Relaxed structures: P4/mcc TaTe4(110) on Im-3m W(100)

2 cells of TaTe4(110) on 12 of W(100), with [1-10] along [011]; the film is strained by −2.4% and −3.6% in the plane and +1.9% along its normal. The learned potential PET-MAD placed the film on the substrate, for up to three pairs of terminations. DFT then relaxed up to 6 Å on each side of the interface, with the rest of the substrate held and the rest of the film rigid, and the same atoms of each slab alone.

The interface (12 Ta, 48 Te and 96 W atoms), relaxed in r2SCAN+rVV10:
156
Lattice="-6.3177 6.3177 0 -9.4765 -9.4765 0 0 0 40.32" pbc="T T F"
W -11.05 -7.898 7.109
W -14.209 -4.739 7.109
W -11.05 -4.739 7.109
W -7.891 -4.739 7.109
W -14.209 -1.58 7.109
W -11.05 -1.58 7.109
W -7.891 -1.58 7.109
W -4.732 -1.58 7.109
W -11.05 1.579 7.109
W -7.891 1.579 7.109
W -4.732 1.579 7.109
W -7.891 4.738 7.109
W -12.633 -6.317 8.504
W -9.474 -6.317 8.504
W -15.792 -3.158 8.504
W -12.633 -3.158 8.504
W -9.474 -3.158 8.504
W -6.315 -3.158 8.504
W -12.633 0.001 8.504
W -9.474 0.001 8.504
W -6.315 0.001 8.504
W -3.156 0.001 8.504
W -9.474 3.159 8.504
W -6.315 3.159 8.504
W -7.897 -7.897 10.154
W -11.056 -4.738 10.154
W -7.897 -4.738 10.154
W -4.738 -4.738 10.154
W -11.056 -1.579 10.154
W -7.897 -1.579 10.154
W -4.738 -1.579 10.154
W -1.579 -1.579 10.154
W -7.897 1.58 10.154
W -4.738 1.579 10.154
W -1.579 1.579 10.154
W -4.738 4.738 10.154
W -9.477 -6.318 11.698
W -6.318 -6.318 11.698
W -12.635 -3.159 11.698
W -9.477 -3.159 11.698
W -6.318 -3.159 11.698
W -3.159 -3.159 11.698
W -9.477 0 11.698
W -6.318 0 11.698
W -3.159 0 11.698
W 0 0 11.698
W -6.318 3.159 11.698
W -3.159 3.159 11.698
W -7.9 -7.894 13.31
W -11.054 -4.74 13.284
W -7.892 -4.739 13.3
W -11.058 -1.578 13.302
W -7.897 -1.58 13.303
W -4.741 -1.577 13.298
W -11.056 1.576 13.295
W -7.896 1.578 13.299
W -4.738 1.579 13.303
W -1.579 1.574 13.3
W -7.894 4.739 13.295
W -4.74 4.74 13.302
W -9.47 -3.156 14.845
W -6.32 -3.168 14.843
W -3.16 -3.158 14.831
W -12.644 -3.15 14.844
W -3.149 0.003 14.843
W -3.161 3.153 14.845
W -9.473 -6.321 14.854
W -6.319 -6.316 14.852
W -9.481 -0.007 14.86
W -6.321 0.003 14.852
W -0.001 0.001 14.852
W -6.31 3.164 14.86
W -11.069 -4.725 16.375
W -4.751 -1.567 16.426
W -11.043 1.588 16.442
W -7.884 1.566 16.436
W -7.905 4.725 16.442
W -7.9 -7.894 16.483
W -14.199 -4.725 16.482
W -7.885 -4.74 16.473
W -11.069 -1.595 16.481
W -7.901 -1.591 16.469
W -4.726 1.583 16.469
W -1.577 1.568 16.472
W -12.53 -6.272 17.937
W -9.593 -6.201 17.938
W -9.523 -3.264 17.937
W -9.449 3.131 17.883
W -12.601 -3.193 17.963
W -6.226 -3.069 17.955
W -3.248 -0.089 17.955
W -12.56 0.015 17.958
W -6.37 0.053 17.99
W -6.332 6.243 17.958
W -9.465 -0.005 18.054
W -6.312 3.149 18.054
Te -8.005 -7.789 19.469
Te -7.977 -1.78 19.63
Te -4.538 1.66 19.63
Te -8.015 1.699 19.685
Te -11.115 -4.679 19.937
Te -4.411 -1.905 19.88
Te -11.279 0.024 20.408
Te -6.34 4.962 20.408
Ta -8.852 -0.182 21.797
Ta -6.134 2.536 21.797
Ta -13.333 -4.753 21.916
Ta -11.04 -2.46 21.915
Te -13.717 -2.076 22.5
Te -8.384 -2.872 22.573
Te -3.446 2.067 22.573
Te -8.981 2.666 22.594
Te -6.84 0.523 23.625
Te -11.636 -4.155 24.034
Te -10.415 -0.679 24.024
Te -5.638 4.099 24.024
Te -6.091 -4.971 24.345
Te -4.839 -1.478 24.326
Te -1.342 -0.223 24.345
Te -9.598 -6.195 24.377
Te -8.17 -2.897 25.681
Te -13.81 -1.97 25.684
Te -3.432 1.841 25.681
Te -9.072 2.768 25.684
Ta -10.201 -7.959 26.531
Ta -7.831 -5.592 26.53
Ta -5.462 -3.221 26.531
Ta -3.092 -0.854 26.53
Te -10.538 -5.263 27.38
Te -5.8 -0.525 27.38
Te -11.441 0.399 27.378
Te -6.702 5.137 27.378
Te -8.416 -7.374 28.765
Te -7.252 -3.804 28.767
Te -3.678 -2.636 28.765
Te -2.514 0.934 28.767
Te -12.751 -3.042 28.863
Te -9.236 -1.818 28.858
Te -8.012 1.697 28.863
Te -4.498 2.92 28.858
Te -10.613 -5.181 30.336
Te -5.874 -0.442 30.336
Te -11.367 0.318 30.344
Te -6.629 5.056 30.344
Ta -13.358 -4.799 31.064
Ta -10.985 -2.429 31.064
Ta -8.62 -0.061 31.064
Ta -6.246 2.31 31.064
Te -8.394 -2.66 32.286
Te -13.578 -2.208 32.304
Te -3.655 2.078 32.286
Te -8.84 2.531 32.304
Te -11.758 -4.033 33.282
Te -10.209 -0.842 33.293
Te -7.02 0.705 33.282
Te -5.471 3.896 33.293

The strained slab of P4/mcc TaTe4(110) alone (12 Ta and 48 Te atoms), relaxed in r2SCAN+rVV10:
60
Lattice="-6.3177 6.3177 0 -9.4765 -9.4765 0 0 0 26.88" pbc="T T F"
Te -12.558 -3.228 6.652
Te -9.395 -1.653 6.653
Te -7.82 1.51 6.652
Te -4.657 3.086 6.653
Te -10.733 -5.052 7.645
Te -5.995 -0.314 7.645
Te -11.22 0.174 7.64
Te -6.482 4.912 7.639
Ta -13.347 -4.808 8.857
Ta -10.979 -2.439 8.856
Ta -8.609 -0.07 8.856
Ta -6.242 2.298 8.856
Te -8.229 -2.818 9.576
Te -13.727 -2.057 9.576
Te -3.491 1.92 9.576
Te -8.989 2.681 9.576
Te -11.602 -4.182 11.05
Te -10.353 -0.693 11.049
Te -5.614 4.046 11.049
Te -6.864 0.556 11.05
Te -9.605 -6.185 11.24
Te -6.037 -5.011 11.24
Te -4.866 -1.446 11.24
Te -1.298 -0.273 11.24
Te -8.161 -2.904 12.575
Te -13.801 -1.977 12.578
Te -3.422 1.834 12.575
Te -9.063 2.762 12.578
Ta -10.191 -7.966 13.425
Ta -7.821 -5.599 13.425
Ta -5.453 -3.228 13.425
Ta -3.083 -0.86 13.425
Te -10.529 -5.27 14.274
Te -5.79 -0.532 14.274
Te -11.431 0.392 14.272
Te -6.693 5.13 14.272
Te -8.407 -7.381 15.659
Te -7.242 -3.811 15.661
Te -3.668 -2.643 15.659
Te -2.504 0.927 15.661
Te -12.741 -3.048 15.757
Te -9.226 -1.825 15.752
Te -8.003 1.69 15.757
Te -4.488 2.914 15.752
Te -10.603 -5.187 17.231
Te -5.865 -0.449 17.231
Te -11.358 0.311 17.238
Te -6.62 5.049 17.238
Ta -13.348 -4.806 17.958
Ta -10.975 -2.435 17.958
Ta -8.61 -0.067 17.958
Ta -6.237 2.303 17.958
Te -8.384 -2.667 19.18
Te -13.569 -2.214 19.198
Te -3.646 2.072 19.18
Te -8.831 2.524 19.198
Te -11.748 -4.04 20.176
Te -10.2 -0.848 20.187
Te -7.01 0.698 20.176
Te -5.462 3.89 20.187
